Relaxed structures from a DFT study of these cases:
- an O vacancy with added H near the interface of amorphous SiO2 on amorphous InGaZnO4 (model 2)
- an O vacancy near the interface of amorphous SiO2 on amorphous InGaZnO4 (model 2)

They can include metastable forms and reference structures, such as a clean host or a free molecule. Learned potentials proposed many of the starting structures, and made any amorphous part.

A periodic cell (Ga20HIn20O149Si35Zn20, charge +1), relaxed in r2SCAN:
245
Lattice="11 0 0 0 11 0 0 0 26.7144" pbc="T T T"
O 3.559 9.087 0.178
O 6.846 1.462 0.344
O 7.541 3.851 0.471
Zn 8.737 1.011 0.703
Zn 10.791 3.754 0.652
O 6.708 6.908 0.746
Zn 5.689 0.08 0.768
O 6.742 9.484 0.816
Ga 2.505 10.567 1.099
Zn 2.63 7.599 1.224
O 9.758 8.154 1.375
Zn 2.443 2.688 1.574
O 9.69 2.52 1.691
O 3.903 6.253 1.706
O 4.181 0.07 1.825
O 1.436 9.232 1.83
O 1.665 0.956 2.142
O 1.03 4.246 2.063
O 9.074 5.502 2.051
Zn 10.65 6.747 2.367
In 8.245 9.205 2.356
O 9.049 0.058 2.517
Zn 10.767 0.942 2.473
In 7.99 3.48 2.567
In 5.676 6.641 2.575
O 1.448 6.928 2.952
O 3.262 3.295 3.196
In 2.776 5.315 3.209
O 6.581 2.187 3.424
O 7.375 7.671 3.499
Ga 4.62 10.296 3.464
O 6.767 5.1 3.618
Ga 1.628 8.685 3.638
O 3.558 8.818 3.726
O 6.483 10.288 3.742
In 0.151 3.726 3.845
Ga 8.481 6.021 3.828
Zn 4.777 2.529 3.987
Zn 2.03 1 4.247
O 0.221 1.743 4.295
O 9.179 4.096 4.342
O 4.437 6.291 4.416
O 10.019 6.811 4.441
O 3.963 0.671 4.506
Ga 7.105 0.862 4.575
O 0.872 10.112 4.616
Zn 10.191 0.185 5.145
O 1.551 4.758 5.145
Zn 6.891 8.702 5.201
Ga 5.748 5.184 5.322
Ga 3.726 7.775 5.449
O 8.662 1.304 5.46
O 1.794 7.873 5.522
O 4.604 3.698 5.643
O 5.063 9.073 5.96
O 8.427 9.601 5.993
Ga 2.79 3.69 6.149
In 0.247 6.418 6.128
O 6.642 6.749 6.135
O 6.204 1.011 6.275
O 2.406 1.853 6.265
In 9.068 3.258 6.349
O 7.097 4.241 6.353
In 4.287 0.134 6.544
Ga 1.095 9.538 6.469
O -0.001 0.033 6.956
O 3.951 6.734 7.019
O 9.573 5.321 7.067
Zn 7.939 0.417 7.287
Zn 6.171 2.779 7.285
O 10.915 3.055 7.348
Ga 7.768 5.81 7.303
O 2.7 9.921 7.264
Ga 0.932 1.534 7.416
O 10.886 8.358 7.424
Zn 5.555 7.748 7.512
Ga 9.066 8.858 7.54
O 2.817 4.166 7.911
O 8.091 2.285 8.058
O 1.058 6.131 8.175
O 8.225 7.417 8.312
Ga 2.965 6.012 8.376
O 4.435 0.645 8.593
Zn 10.994 4.531 8.634
O 8.385 10.139 8.732
Zn 3.36 2.567 8.887
O 5.422 3.092 9.005
O 7.199 5.259 9.035
O 5.426 8.775 9.043
O 1.699 1.486 9.08
Ga 0.66 7.839 9.23
In 3.541 9.735 9.187
O 2.573 7.762 9.538
Ga 8.611 2.704 9.78
O 4.195 5.804 9.796
Ga 8.713 6.191 9.807
Ga 5.665 4.678 9.92
O 0.511 9.599 10.013
Zn 9.826 10.576 10.01
O 9.978 1.514 10.098
O 9.502 4.393 10.103
O 10.315 7.097 10.223
In 7.01 8.945 10.33
In 5.278 1.36 10.446
Ga 0.697 2.002 10.512
O 1.046 3.818 10.831
O 3.712 2.674 10.851
O 7.367 2.159 11.071
Ga 3.707 7.082 11.149
O 3.485 10.608 11.066
O 7.87 7.12 11.171
O 6.09 10.637 11.306
O 8.723 9.741 11.497
Ga 2.731 3.917 11.681
O 5.925 4.751 11.74
In 1.558 10.115 11.742
Zn 10.585 4.675 11.905
O 5.312 7.882 11.866
O 0.897 1.101 12.085
O 3.002 5.682 12.248
In 9.652 7.949 12.252
O 2.705 8.265 12.27
In 7.618 0.397 12.451
Zn 6.932 3.392 12.667
O 10.783 6.306 12.83
In 6.687 6.415 12.79
In 4.38 9.648 12.773
Zn 1.468 7.045 13.191
O 0.309 9.05 13.298
O 2.579 3.409 13.44
O 6.154 1.842 13.462
O 8.093 4.753 13.499
O 10.345 3.476 13.589
O 9.018 0.729 13.813
O 8.159 7.592 13.829
O 2.443 10.482 13.791
In 0.933 2.093 13.888
O 5.62 10.476 14.176
In 3.455 5.06 14.293
O 5.276 6.197 14.423
Si 1.143 9.843 14.488
Si 9.175 4.107 14.557
Si 5.603 0.993 14.751
O 0.17 0.055 14.988
O 2.167 6.503 15.089
Si 9.528 10.99 15.128
O 4.147 1.508 15.258
O 8.926 9.521 15.322
O 8.278 3.025 15.366
Si 8.174 8.106 15.367
O 4.035 8.217 15.644
O 1.616 2.42 15.737
Si 5.295 7.198 15.738
O 9.84 5.002 15.755
O 6.616 8.084 15.839
O 1.448 8.912 15.761
O 6.609 1.148 16.022
Si 2.524 7.758 16.081
Si 3.135 2.372 16.164
O 3.834 3.95 16.165
O 9.205 0.815 16.467
Si 7.99 1.873 16.457
O 8.945 7.261 16.489
O 5.043 6.177 16.973
Si 9.37 5.827 17.079
Si 4.591 4.702 17.451
O 3.127 1.934 17.707
O 2.529 7.503 17.66
O 8.12 5.108 17.819
O 5.855 3.839 17.875
O 7.985 2.457 17.954
O 10.487 6.075 18.22
O 0.756 0.685 18.418
Si 7.362 3.841 18.474
O 3.552 4.771 18.659
Si 2.002 1.689 18.839
Si 2.54 7.843 19.248
O 9.848 9.694 19.263
O 1.335 3.056 19.387
O 2.945 9.37 19.563
Si 10.823 10.985 19.563
Si 10.806 6.467 19.771
O 1.091 7.436 19.804
O 2.893 0.988 20.001
O 3.607 6.949 20.049
O 7.382 3.854 20.08
Si 3.737 5.354 20.173
O 9.853 1.098 20.263
O 9.659 7.378 20.491
O 0.079 5.069 20.572
Si 9.235 8.942 20.616
Si 2.507 10.54 20.604
O 5.207 5.107 20.709
O 0.904 10.486 20.68
Si 1.2 3.901 20.763
O 7.636 8.977 20.968
O 2.612 4.644 21.08
Si 6.501 4.398 21.328
Si 9.23 0.609 21.686
O 7.614 0.493 21.757
O 9.716 10.01 21.813
O 0.921 2.842 21.968
O 3.112 10.437 22.079
O 7.348 5.465 22.152
Si 7.173 9.972 22.2
O 6.001 3.217 22.288
O 5.585 9.829 22.359
O 9.726 1.649 22.811
Si 4.379 10.655 23.038
O 4.828 1.172 23.275
Si 0.174 2.22 23.259
O 8.59 7.439 23.262
O 9.635 5.124 23.387
Si 8.196 5.884 23.445
Si 5.373 2.636 23.636
O 7.827 9.786 23.702
O 0.778 0.998 24.157
O 1.028 5.883 24.247
O 4.12 3.47 24.253
Si 8.813 8.639 24.31
O 0.156 3.37 24.384
Si 10.757 4.917 24.498
O 3.986 10.106 24.504
O 3.058 7.614 24.666
O 10.339 8.862 24.696
O 6.542 2.638 24.786
O 7.484 5.577 24.843
Si 2.101 6.468 25.308
O 5.517 8.238 25.423
Si 3.973 8.753 25.364
Si 0.4 0.769 25.727
Si 3.659 3.758 25.793
O 3.043 5.261 25.843
O 8.134 8.152 25.755
O 10.244 5.056 26.061
O 9.97 0.159 26.238
O 1.45 10.645 26.265
O 2.635 2.713 26.433
Si 6.474 2.927 26.379
H 0.446 2.075 26.461
O 1.3 7.171 26.547
Si 6.697 8.219 26.49
In 0.02 8.95 26.627
O 5.029 3.577 26.712
In 8.337 5.761 26.704

A periodic cell (Ga20HIn20O149Si35Zn20, charge +3), relaxed in r2SCAN:
245
Lattice="11 0 0 0 11 0 0 0 26.7144" pbc="T T T"
In 8.234 5.77 0.003
O 3.443 9.033 0.144
In 10.925 9.259 0.115
O 6.784 1.383 0.308
Zn 8.641 1.115 0.442
O 7.309 3.874 0.493
O 6.529 6.946 0.648
O 6.861 9.553 0.839
O 9.713 10.71 0.944
Zn 10.515 3.99 1.06
Ga 2.486 10.62 1.081
Zn 2.619 7.615 1.292
O 9.772 7.977 1.353
Zn 5.942 0.18 1.526
O 9.485 2.453 1.612
O 1.432 1.021 1.685
O 3.873 6.243 1.665
O 1.387 9.255 1.749
O 4.092 0.033 1.905
O 9.067 5.376 1.977
Zn 2.313 2.534 2.092
O 1.004 4.151 2.27
In 8.431 9.277 2.313
Zn 10.568 0.875 2.39
Zn 10.59 6.723 2.507
In 7.839 3.432 2.594
In 5.649 6.664 2.557
O 1.435 6.93 2.885
O 3.591 3.413 3.032
In 2.776 5.309 3.225
O 6.545 1.994 3.346
O 7.42 7.647 3.408
O 8.879 10.924 3.487
O 6.711 5.081 3.595
Ga 4.446 10.247 3.588
O 6.297 10.293 3.571
Ga 1.559 8.645 3.656
O 3.449 8.728 3.683
Ga 8.427 5.966 3.846
O 0.213 1.663 4.124
Zn 4.793 2.411 4.139
In 0.1 3.687 4.109
O 9.088 4.068 4.33
O 4.402 6.283 4.394
O 10.003 6.728 4.424
Ga 7.324 0.706 4.489
O 3.814 0.645 4.612
Zn 1.878 0.878 4.649
O 0.879 10.077 4.614
Zn 10.036 0.093 5.123
Zn 6.89 8.646 5.109
O 1.567 4.777 5.17
Ga 5.68 5.178 5.332
Ga 3.656 7.73 5.451
O 1.724 7.824 5.526
O 8.662 1.416 5.643
O 4.533 3.684 5.671
O 5.027 9.041 5.835
O 8.336 9.585 5.989
O 6.593 6.769 6.084
O 6.211 0.986 6.19
Ga 2.751 3.73 6.249
In 0.169 6.431 6.218
O 2.244 1.94 6.308
O 6.997 4.262 6.372
In 8.977 3.324 6.471
Ga 1.065 9.524 6.497
In 4.406 0.016 6.601
O 10.988 0.045 6.883
O 9.467 5.382 6.992
O 3.931 6.708 7.008
O 2.705 9.883 7.238
Zn 7.911 0.492 7.333
Zn 6.115 2.751 7.291
Ga 7.687 5.855 7.305
O 10.864 3.132 7.417
O 10.821 8.375 7.424
Ga 0.807 1.561 7.484
Zn 5.525 7.768 7.488
Ga 8.984 8.886 7.552
O 2.744 4.194 8.004
O 7.996 2.342 8.141
O 1.013 6.145 8.21
O 8.14 7.447 8.318
Ga 2.937 6.067 8.412
O 4.401 0.665 8.595
O 8.357 10.187 8.73
Zn 0.179 4.463 8.847
Zn 3.32 2.537 8.904
O 5.354 3.11 9.006
O 7.175 5.257 9.029
O 5.396 8.862 8.969
O 1.652 1.458 9.096
In 3.477 9.759 9.211
Ga 0.614 7.866 9.25
O 2.532 7.775 9.527
Ga 8.58 2.73 9.84
O 4.212 5.869 9.783
Ga 8.679 6.191 9.804
Ga 5.64 4.692 9.918
O 0.479 9.625 10.014
Zn 9.77 10.583 10.048
O 9.955 1.525 10.082
O 9.473 4.411 10.14
O 10.258 7.128 10.212
In 6.933 8.937 10.35
In 5.27 1.386 10.461
Ga 0.67 1.972 10.546
O 1.015 3.823 10.769
O 3.654 2.64 10.865
O 7.332 2.157 11.102
O 3.44 10.616 11.08
Ga 3.698 7.09 11.168
O 7.825 7.118 11.161
O 6.043 10.647 11.319
O 8.667 9.739 11.505
Ga 2.701 3.913 11.673
O 5.884 4.748 11.739
In 1.524 10.103 11.764
Zn 10.525 4.671 11.914
O 5.3 7.912 11.856
O 0.868 1.091 12.113
O 2.986 5.673 12.228
In 9.612 7.952 12.248
O 2.688 8.262 12.269
In 7.565 0.382 12.498
Zn 6.905 3.399 12.678
O 10.758 6.313 12.799
In 6.663 6.41 12.785
In 4.353 9.671 12.793
Zn 1.437 7.043 13.178
O 0.293 9.037 13.313
O 2.526 3.414 13.431
O 6.131 1.861 13.486
O 8.09 4.761 13.462
O 10.331 3.469 13.556
O 9.031 0.768 13.783
O 8.127 7.595 13.814
O 2.434 10.466 13.807
In 0.902 2.087 13.912
O 5.627 10.495 14.185
In 3.44 5.048 14.28
O 5.264 6.179 14.426
Si 9.171 4.12 14.521
Si 1.132 9.829 14.504
Si 5.596 1.011 14.777
O 0.159 0.046 14.991
O 2.15 6.498 15.044
Si 9.513 0.013 15.101
O 4.135 1.517 15.278
Si 8.161 8.128 15.343
O 8.85 9.57 15.265
O 8.281 3.054 15.355
O 4.029 8.206 15.628
O 9.872 5.039 15.676
Si 5.289 7.185 15.738
O 1.595 2.417 15.755
O 1.442 8.9 15.781
O 6.62 8.051 15.859
O 6.611 1.18 16.042
Si 2.518 7.732 16.048
Si 3.115 2.377 16.174
O 3.788 3.965 16.19
O 9.211 0.834 16.447
Si 8.006 1.899 16.448
O 9.026 7.33 16.433
Si 9.421 5.877 16.991
O 5.02 6.183 16.985
Si 4.617 4.692 17.442
O 2.531 7.391 17.615
O 3.116 1.93 17.717
O 5.92 3.834 17.748
O 8.146 5.181 17.706
O 8.059 2.508 17.941
O 10.545 6.082 18.14
Si 7.412 3.912 18.368
O 0.72 0.732 18.482
O 3.702 4.699 18.753
Si 1.999 1.714 18.852
Si 2.577 7.793 19.178
O 9.821 9.739 19.296
O 1.376 3.089 19.414
O 2.987 9.343 19.405
Si 10.845 10.979 19.627
Si 10.835 6.474 19.688
O 1.126 7.438 19.776
O 2.893 0.976 20.001
O 7.413 4.032 19.968
O 3.66 6.945 20.022
Si 3.808 5.357 20.235
O 9.654 7.345 20.4
O 9.95 1.041 20.498
O 0.076 5.102 20.53
Si 2.562 10.475 20.476
Si 9.261 8.893 20.602
O 0.972 10.38 20.658
Si 1.211 3.971 20.754
O 5.217 5.113 20.947
O 7.669 8.937 21.02
O 2.616 4.706 21.11
Si 6.627 4.437 21.303
Si 9.419 0.429 21.904
O 9.822 9.815 21.879
O 3.296 10.29 21.903
O 0.862 2.976 21.99
O 7.791 0.388 22.056
O 6.334 3.095 22.172
O 7.519 5.451 22.168
Si 7.289 9.846 22.325
O 5.696 9.708 22.595
Si 4.451 10.629 22.924
O 10.098 1.271 23.108
O 4.909 1.126 23.212
Si 0.487 2.084 23.26
Si 5.613 2.575 23.483
O 9.673 4.658 23.508
Si 8.384 5.675 23.499
O 9.063 7.155 23.472
O 1.63 0.942 23.588
O 7.935 9.488 23.766
O 4.357 3.509 23.954
O 1.049 5.675 24.189
Si 8.972 8.447 24.425
O 3.638 10.23 24.451
O 0.416 3.069 24.57
Si 10.856 4.605 24.579
O 6.633 2.561 24.761
O 7.534 5.451 24.834
O 3.208 7.378 24.772
Si 2.377 0.519 24.933
O 10.394 8.974 24.909
Si 2.22 6.14 25.197
Si 3.719 3.372 25.428
O 5.54 8.572 25.381
Si 3.937 8.721 25.387
O 3.017 1.873 25.568
O 2.881 4.735 25.706
O 8.136 8.003 25.799
O 10.354 4.988 26.116
O 1.604 10.7 26.052
Si 6.402 2.835 26.356
O 1.395 6.815 26.495
Si 6.699 8.325 26.506
O 4.854 3.26 26.577
H 0.581 6.279 26.63

A periodic cell (Ga20HIn20O149Si35Zn20, charge +3), relaxed in r2SCAN:
245
Lattice="11 0 0 0 11 0 0 0 26.7144" pbc="T T T"
In 8.213 5.728 0.012
In 10.998 9.01 0.099
O 3.508 9.104 0.185
O 6.785 1.343 0.348
Zn 8.639 0.969 0.479
O 7.217 3.871 0.528
O 6.53 6.935 0.631
O 6.892 9.536 0.839
O 9.791 10.595 0.92
Zn 10.512 3.964 1.113
Ga 2.475 10.63 1.078
Zn 2.624 7.599 1.271
O 9.74 7.864 1.344
O 1.433 1.098 1.535
Zn 5.932 0.12 1.557
O 9.464 2.393 1.581
O 3.903 6.244 1.681
O 1.394 9.285 1.789
O 4.066 0.083 1.944
O 9.054 5.307 1.977
Zn 2.336 2.522 2.137
Zn 10.617 0.836 2.318
O 1.002 4.16 2.3
In 8.492 9.235 2.297
Zn 10.663 6.628 2.442
In 7.851 3.393 2.601
In 5.676 6.657 2.567
O 1.47 6.934 2.911
O 3.582 3.407 3.099
In 2.792 5.318 3.236
O 6.55 1.985 3.379
O 7.443 7.631 3.407
O 8.878 10.901 3.468
O 6.733 5.068 3.61
Ga 4.434 10.259 3.606
O 6.283 10.282 3.577
Ga 1.575 8.644 3.662
O 3.462 8.731 3.719
Ga 8.46 5.943 3.827
O 0.259 1.629 4.06
In 0.127 3.655 4.142
Zn 4.81 2.402 4.179
O 9.111 4.031 4.336
O 4.419 6.275 4.41
O 10.046 6.684 4.386
Ga 7.342 0.679 4.488
O 0.89 10.068 4.632
O 3.827 0.643 4.66
Zn 1.894 0.864 4.699
Zn 10.066 0.091 5.088
Zn 6.902 8.626 5.102
O 1.576 4.775 5.193
Ga 5.702 5.171 5.338
Ga 3.668 7.723 5.465
O 1.736 7.821 5.549
O 8.69 1.396 5.635
O 4.555 3.679 5.71
O 5.051 9.021 5.861
O 8.344 9.57 5.986
O 6.605 6.759 6.098
O 6.238 0.973 6.202
In 0.183 6.424 6.205
O 2.226 1.959 6.319
Ga 2.766 3.736 6.265
O 7.016 4.254 6.382
In 8.981 3.314 6.466
Ga 1.075 9.517 6.51
In 4.452 10.98 6.625
O 10.995 0.044 6.881
O 9.484 5.379 6.994
O 3.939 6.701 7.022
Zn 7.938 0.484 7.326
Zn 6.119 2.745 7.294
Ga 7.704 5.846 7.31
O 2.715 9.884 7.25
O 10.855 3.121 7.435
O 10.827 8.371 7.433
Ga 0.805 1.556 7.501
Zn 5.538 7.753 7.502
Ga 8.992 8.877 7.548
O 2.743 4.189 8.025
O 8.005 2.332 8.141
O 1.021 6.147 8.215
O 8.149 7.442 8.328
Ga 2.943 6.062 8.422
O 4.408 0.663 8.606
O 8.368 10.179 8.73
Zn 0.181 4.469 8.841
Zn 3.326 2.528 8.911
O 5.364 3.107 9.014
O 7.187 5.252 9.037
O 5.402 8.865 8.973
O 1.657 1.451 9.11
In 3.478 9.757 9.22
Ga 0.62 7.859 9.251
O 2.541 7.771 9.543
Ga 8.591 2.733 9.833
O 4.221 5.867 9.792
Ga 8.688 6.192 9.809
Ga 5.648 4.69 9.922
O 0.494 9.621 10.016
Zn 9.788 10.579 10.037
O 9.959 1.523 10.095
O 9.484 4.412 10.145
O 10.269 7.126 10.225
In 6.948 8.943 10.343
In 5.28 1.386 10.464
Ga 0.674 1.976 10.555
O 1.022 3.824 10.78
O 3.662 2.636 10.874
O 7.344 2.164 11.101
O 3.45 10.617 11.088
Ga 3.7 7.094 11.168
O 7.832 7.124 11.164
O 6.058 10.649 11.323
O 8.684 9.744 11.503
Ga 2.71 3.913 11.676
O 5.887 4.75 11.746
In 1.532 10.107 11.768
Zn 10.536 4.677 11.915
O 5.303 7.913 11.858
O 0.874 1.094 12.122
O 2.985 5.677 12.228
In 9.618 7.955 12.25
O 2.693 8.265 12.279
In 7.594 0.395 12.477
Zn 6.91 3.401 12.678
O 10.758 6.315 12.815
In 6.665 6.415 12.782
In 4.363 9.672 12.794
Zn 1.437 7.05 13.176
O 0.295 9.046 13.317
O 2.534 3.421 13.439
O 6.153 1.852 13.482
O 8.087 4.761 13.477
O 10.335 3.471 13.563
O 9.033 0.772 13.796
O 8.129 7.598 13.816
O 2.44 10.471 13.815
In 0.91 2.094 13.917
O 5.618 10.49 14.199
In 3.442 5.065 14.273
O 5.264 6.197 14.427
Si 9.175 4.121 14.526
Si 1.135 9.837 14.506
Si 5.607 1.009 14.772
O 0.167 0.057 14.997
Si 9.522 0.012 15.107
O 2.149 6.505 15.052
O 4.151 1.541 15.265
Si 8.158 8.134 15.342
O 8.876 9.562 15.272
O 8.294 3.056 15.374
O 4.023 8.222 15.63
O 9.875 5.045 15.679
Si 5.288 7.209 15.732
O 1.606 2.429 15.762
O 6.613 8.084 15.849
O 1.435 8.908 15.787
O 6.617 1.176 16.042
Si 2.514 7.743 16.049
Si 3.132 2.396 16.162
O 3.796 3.987 16.189
O 8.99 7.321 16.447
O 9.215 0.825 16.457
Si 8.01 1.891 16.452
Si 9.43 5.879 16.995
O 5.032 6.209 16.986
Si 4.639 4.712 17.429
O 2.532 7.411 17.62
O 3.143 1.94 17.706
O 5.946 3.853 17.711
O 8.197 5.163 17.761
O 8.056 2.487 17.953
O 10.578 6.12 18.116
Si 7.421 3.896 18.375
O 0.727 0.756 18.456
Si 2.009 1.736 18.822
O 3.745 4.715 18.757
Si 2.579 7.823 19.178
O 9.824 9.76 19.258
O 1.379 3.12 19.366
O 2.981 9.375 19.409
Si 10.841 0.004 19.592
Si 10.841 6.511 19.665
O 1.129 7.474 19.785
O 2.881 1.013 19.998
O 7.371 3.987 19.977
O 3.665 6.976 20.017
Si 3.829 5.39 20.23
O 9.644 7.369 20.367
O 9.93 1.067 20.455
O 0.079 5.132 20.504
Si 2.554 10.511 20.474
Si 9.245 8.916 20.558
O 0.959 10.431 20.649
Si 1.225 4.013 20.695
O 5.226 5.158 20.969
O 7.649 8.968 20.968
O 2.624 4.729 21.084
Si 6.623 4.451 21.312
Si 9.382 0.444 21.849
O 9.802 9.842 21.834
O 0.876 3.001 21.937
O 3.276 10.336 21.907
O 7.768 0.405 22.034
O 7.566 5.458 22.132
O 6.317 3.145 22.229
Si 7.271 9.855 22.291
O 5.678 9.775 22.572
Si 4.436 10.688 22.921
O 10.074 1.307 23.048
Si 0.499 2.023 23.111
O 4.838 1.205 23.214
O 1.61 0.924 23.549
Si 5.578 2.631 23.532
O 9.715 4.629 23.469
Si 8.408 5.66 23.481
O 9.11 7.128 23.48
O 7.922 9.446 23.707
O 4.35 3.598 24.018
O 1.014 5.74 24.299
Si 8.972 8.443 24.408
O 0.465 3.072 24.51
O 3.653 10.302 24.458
Si 10.811 4.714 24.617
O 6.587 2.543 24.808
O 7.566 5.41 24.81
O 3.2 7.423 24.801
Si 2.375 0.524 24.914
O 10.366 9.028 24.886
H 1.202 2.83 25.124
Si 2.119 6.289 25.384
O 5.548 8.595 25.376
Si 3.943 8.742 25.421
O 2.774 2.042 25.484
Si 3.678 3.474 25.478
O 2.817 4.811 25.793
O 8.128 7.987 25.766
O 1.624 10.691 26.018
O 10.227 4.806 26.112
Si 6.361 2.784 26.41
Si 6.708 8.318 26.498
O 4.779 3.149 26.614
O 1.351 7.031 26.585

A periodic cell (Ga20HIn20O149Si35Zn20, charge +3), relaxed in r2SCAN:
245
Lattice="11 0 0 0 11 0 0 0 26.7144" pbc="T T T"
In 0.034 8.992 0.102
O 3.578 9.092 0.168
O 6.764 1.313 0.332
Zn 8.626 0.931 0.397
H 1.114 1.352 0.358
O 7.237 3.816 0.46
O 6.566 6.906 0.618
O 6.899 9.496 0.846
O 9.806 10.601 0.929
Zn 10.431 3.921 1.003
Ga 2.578 10.588 0.984
Zn 2.678 7.594 1.245
O 1.407 1.184 1.262
O 9.87 7.873 1.443
Zn 5.911 0.07 1.504
O 9.435 2.351 1.534
O 3.962 6.257 1.685
O 1.438 9.383 1.786
O 8.983 5.275 1.924
O 4.05 0.129 1.953
O 0.86 4.404 2.227
Zn 1.993 2.642 2.284
Zn 10.825 6.465 2.29
In 8.536 9.217 2.266
Zn 10.43 0.848 2.469
In 7.804 3.381 2.524
In 5.733 6.672 2.55
O 1.564 7.013 2.899
O 3.431 3.41 3.12
In 2.85 5.38 3.255
O 6.513 2.016 3.394
O 7.524 7.62 3.413
O 8.895 10.899 3.472
O 6.729 5.077 3.597
Ga 1.588 8.718 3.631
Ga 4.446 10.321 3.625
O 6.296 10.305 3.587
O 0.588 1.914 3.7
Ga 8.498 5.907 3.725
O 3.467 8.807 3.772
Zn 4.739 2.437 4.116
In 0.049 3.911 4.118
O 9.019 3.884 4.3
O 10.215 6.311 4.288
O 4.454 6.33 4.417
Ga 7.319 0.732 4.494
O 0.836 10.125 4.611
O 3.813 0.678 4.687
Zn 1.832 0.893 4.76
Zn 6.918 8.598 5.1
O 1.607 4.822 5.214
Zn 9.889 10.741 5.231
Ga 5.725 5.183 5.32
Ga 3.678 7.772 5.471
O 1.721 7.872 5.538
O 8.727 1.307 5.66
O 4.558 3.696 5.686
O 5.104 9.037 5.885
O 8.528 9.358 5.891
O 6.604 6.759 6.121
O 6.267 0.976 6.227
In 0.224 6.423 6.228
O 2.2 1.973 6.343
Ga 2.769 3.742 6.252
In 8.977 3.289 6.436
O 7.021 4.252 6.373
Ga 1.107 9.512 6.52
In 4.47 10.992 6.632
O 0.022 0.026 6.888
O 9.49 5.379 6.942
O 3.909 6.744 7.027
O 2.75 9.873 7.244
Zn 6.094 2.782 7.29
Ga 7.719 5.834 7.308
Zn 7.925 0.549 7.399
Ga 0.782 1.56 7.521
O 10.828 3.117 7.454
Zn 5.539 7.743 7.518
O 10.863 8.357 7.457
Ga 9.021 8.835 7.575
O 2.766 4.19 8.016
O 7.994 2.377 8.146
O 1.023 6.128 8.242
O 8.159 7.42 8.343
Ga 2.946 6.059 8.427
O 4.409 0.662 8.614
O 8.39 10.188 8.667
Zn 3.315 2.525 8.912
Zn 0.176 4.456 8.864
O 5.354 3.107 9.018
O 7.19 5.237 9.035
O 5.405 8.857 8.988
O 1.648 1.444 9.12
In 3.485 9.754 9.228
Ga 0.623 7.852 9.276
O 2.537 7.773 9.556
Ga 8.585 2.739 9.847
O 4.235 5.881 9.788
Ga 8.681 6.181 9.824
Ga 5.649 4.689 9.926
O 0.471 9.617 10.025
Zn 9.759 10.568 10.042
O 9.946 1.514 10.079
O 9.479 4.408 10.16
O 10.259 7.123 10.235
In 6.882 8.895 10.422
In 5.273 1.39 10.475
Ga 0.658 1.962 10.563
O 1.009 3.811 10.781
O 3.649 2.628 10.873
O 7.337 2.154 11.104
O 3.434 10.604 11.097
Ga 3.693 7.086 11.179
O 7.82 7.091 11.184
O 6.032 10.648 11.336
O 8.645 9.723 11.487
Ga 2.697 3.901 11.68
O 5.882 4.735 11.749
In 1.516 10.099 11.77
Zn 10.529 4.663 11.935
O 5.3 7.909 11.871
O 0.852 1.082 12.128
O 2.984 5.662 12.226
In 9.607 7.946 12.259
O 2.686 8.252 12.291
In 7.566 0.379 12.496
Zn 6.905 3.388 12.688
O 10.75 6.306 12.819
In 6.662 6.387 12.809
In 4.331 9.666 12.823
Zn 1.431 7.033 13.184
O 0.279 9.041 13.309
O 2.514 3.408 13.436
O 6.134 1.847 13.487
O 8.083 4.749 13.48
O 10.325 3.459 13.57
O 9.029 0.748 13.785
O 8.12 7.589 13.819
O 2.423 10.462 13.817
In 0.896 2.077 13.928
O 5.611 10.487 14.2
In 3.429 5.04 14.285
O 5.251 6.177 14.428
Si 9.167 4.109 14.539
Si 1.118 9.823 14.507
Si 5.591 1.005 14.782
O 0.154 0.043 14.999
O 2.134 6.485 15.041
Si 9.508 -0.001 15.108
O 4.134 1.532 15.27
O 8.86 9.55 15.272
O 8.279 3.036 15.365
Si 8.146 8.12 15.35
O 4.006 8.204 15.613
O 9.862 5.031 15.691
Si 5.272 7.193 15.735
O 1.592 2.416 15.766
O 6.597 8.069 15.844
O 1.417 8.884 15.776
O 6.606 1.164 16.045
Si 2.498 7.722 16.043
Si 3.115 2.382 16.179
O 3.773 3.976 16.193
O 8.979 7.307 16.448
O 9.203 0.816 16.453
Si 7.999 1.881 16.457
Si 9.416 5.867 17.011
O 5.013 6.196 16.985
Si 4.626 4.696 17.435
O 2.518 7.379 17.606
O 3.131 1.926 17.717
O 5.938 3.833 17.671
O 8.174 5.154 17.759
O 8.051 2.479 17.951
O 10.559 6.109 18.129
Si 7.399 3.883 18.37
O 0.725 0.749 18.473
Si 2.005 1.726 18.849
O 3.75 4.693 18.767
Si 2.572 7.808 19.163
O 9.817 9.757 19.284
O 1.391 3.115 19.385
O 2.978 9.362 19.361
Si 10.848 10.992 19.616
Si 10.837 6.493 19.683
O 1.127 7.457 19.775
O 2.888 0.987 20.005
O 7.323 3.962 19.964
O 3.663 6.968 19.997
Si 3.815 5.385 20.238
O 9.653 7.364 20.387
O 9.962 1.059 20.488
O 0.073 5.114 20.51
Si 2.562 10.477 20.457
Si 9.264 8.913 20.596
O 0.972 10.381 20.64
Si 1.216 3.99 20.732
O 5.214 5.174 20.974
O 7.674 8.965 21.017
O 2.612 4.736 21.093
Si 6.608 4.459 21.308
Si 9.437 0.451 21.9
O 9.829 9.834 21.87
O 3.306 10.256 21.872
O 0.878 2.976 21.95
O 7.812 0.416 22.06
O 7.582 5.477 22.068
O 6.29 3.166 22.234
Si 7.311 9.875 22.327
O 5.717 9.769 22.59
Si 4.446 10.655 22.888
O 4.803 1.187 23.15
O 10.121 1.29 23.098
Si 0.515 2.099 23.232
O 9.703 4.675 23.442
Si 8.411 5.686 23.426
O 9.081 7.173 23.441
O 1.649 0.937 23.537
Si 5.522 2.616 23.504
O 7.944 9.494 23.768
O 4.296 3.568 24.014
O 0.983 5.739 24.327
Si 8.998 8.454 24.409
O 3.677 10.244 24.426
O 0.455 3.087 24.534
Si 10.829 4.608 24.582
O 7.497 5.444 24.717
O 6.534 2.483 24.779
O 3.197 7.39 24.823
Si 2.418 0.514 24.869
O 10.398 9.018 24.899
Si 2.1 6.244 25.392
O 5.578 8.551 25.359
Si 3.97 8.71 25.379
O 2.953 1.897 25.548
Si 3.639 3.429 25.486
O 2.808 4.785 25.824
O 8.18 7.978 25.79
O 1.663 10.661 25.986
O 10.163 4.821 26.066
Si 6.324 2.751 26.37
Si 6.736 8.285 26.479
O 4.787 3.207 26.618
In 8.188 5.663 26.615
O 1.371 7.024 26.616
